Relaxed crystal structures

SrO2 (I4/mcm), relaxed in r2SCAN:
{"group": "I4/mcm", "cell": {"a": 4.994, "c": 6.552}, "sites": [["Sr", "4a", 0, 0, 0.25], ["O", "8h", 0.1065, 0.6065, 0]]}

Sr4CaO5 (P63/mmc), relaxed in r2SCAN:
{"group": "P6_3/mmc", "cell": {"a": 3.575, "c": 29.862}, "sites": [["O", "2a", 0, 0, 0], ["Sr", "4f", "1/3", "2/3", 0.0505], ["O", "4f", "2/3", "1/3", 0.1011], ["Sr", "4e", 0, 0, 0.1516], ["O", "4f", "1/3", "2/3", 0.202], ["Ca", "2d", "2/3", "1/3", 0.25]]}

SrO2 (C2/c), relaxed in HSEsol:
{"group": "C2/c", "cell": {"a": 7.354, "b": 3.718, "c": 7.106, "beta": 118.89}, "sites": [["Sr", "4e", 0, 0.1737, 0.25], ["O", "8f", 0.1712, 0.3272, 0.0221]]}

SrCa(O2)2 (C2), relaxed in r2SCAN:
{"group": "C2", "cell": {"a": 7.251, "b": 3.654, "c": 6.962, "beta": 118.87}, "sites": [["Ca", "2a", 0, 0.155, 0], ["Sr", "2b", 0, 0.8279, 0.5], ["O", "4c", 0.174, 0.3329, 0.7859], ["O", "4c", 0.3382, 0.1582, 0.744]]}

SrCaO2 (I-42d), relaxed in r2SCAN:
{"group": "I-42d", "cell": {"a": 5.431, "c": 10.622}, "sites": [["Sr", "4a", 0, 0, 0], ["Ca", "4b", 0, 0, 0.5], ["O", "8d", 0.2736, 0.25, 0.125]]}

Sr4CaO5 (P2/m), relaxed in r2SCAN:
{"group": "P2/m", "cell": {"a": 6.337, "b": 3.61, "c": 15.045, "beta": 93.51}, "sites": [["Ca", "2m", 0.2364, 0, 0.9742], ["O", "2m", 0.086, 0, 0.1046], ["O", "2n", 0.6288, 0.5, 0.1023], ["Sr", "2m", 0.4528, 0, 0.1995], ["Sr", "2n", -0.0371, 0.5, 0.2037], ["O", "2m", 0.8019, 0, 0.302], ["O", "2n", 0.3082, 0.5, 0.3002], ["Sr", "2m", 0.1532, 0, 0.4014], ["Sr", "2n", 0.652, 0.5, 0.3997], ["O", "1g", 0.5, 0, 0.5], ["O", "1f", 0, 0.5, 0.5]]}

Sr4CaO5 (P3m1), relaxed in r2SCAN:
{"group": "P3m1", "cell": {"a": 3.665, "c": 15.024}, "sites": [["O", "1a", 0, 0, 0], ["Ca", "1b", "1/3", "2/3", 0.0732], ["O", "1b", "1/3", "2/3", 0.2115], ["Sr", "1c", "2/3", "1/3", 0.2924], ["O", "1a", 0, 0, 0.4045], ["Sr", "1b", "1/3", "2/3", 0.4909], ["O", "1c", "2/3", "1/3", 0.6029], ["Sr", "1a", 0, 0, 0.6893], ["O", "1b", "1/3", "2/3", 0.8013], ["Sr", "1c", "2/3", "1/3", 0.8877]]}

Sr7Ca2O9 (P2/m), relaxed in r2SCAN:
{"group": "P2/m", "cell": {"a": 6.276, "b": 3.598, "c": 26.907, "beta": 96.54}, "sites": [["Ca", "2m", 0.2365, 0, 0.986], ["O", "2m", 0.0969, 0, 0.0587], ["O", "2n", 0.6355, 0.5, 0.0573], ["Sr", "2m", 0.4751, 0, 0.1126], ["Sr", "2n", 0.9849, 0.5, 0.1143], ["O", "2m", 0.8387, 0, 0.1696], ["O", "2n", 0.3412, 0.5, 0.1696], ["Sr", "2m", 0.1987, 0, 0.2259], ["Sr", "2n", 0.7018, 0.5, 0.2255], ["O", "2m", 0.568, 0, 0.2812], ["O", "2n", 0.0544, 0.5, 0.2824], ["Ca", "2m", 0.9195, 0, 0.3347], ["Sr", "2n", 0.4204, 0.5, 0.3349], ["O", "2m", 0.2714, 0, 0.3885], ["O", "2n", 0.786, 0.5, 0.3871], ["Sr", "2m", 0.6417, 0, 0.4443], ["Sr", "2n", 0.1376, 0.5, 0.4435], ["O", "1c", 0, 0, 0.5], ["O", "1h", 0.5, 0.5, 0.5]]}

SrCa(O2)2 (R-3), relaxed in r2SCAN:
{"group": "R-3", "cell": {"a": 7.884, "c": 19.391}, "sites": [["Ca", "3a", 0, 0, 0], ["Ca", "9e", 0.5, 0, 0], ["Sr", "3b", 0, 0, 0.5], ["Sr", "9d", 0.5, 0, 0.5], ["O", "6c", 0, 0, 0.2177], ["O", "6c", 0, 0, 0.2949], ["O", "18f", 0.4499, 0.3982, 0.2677], ["O", "18f", 0.5532, 0.6051, 0.242]]}
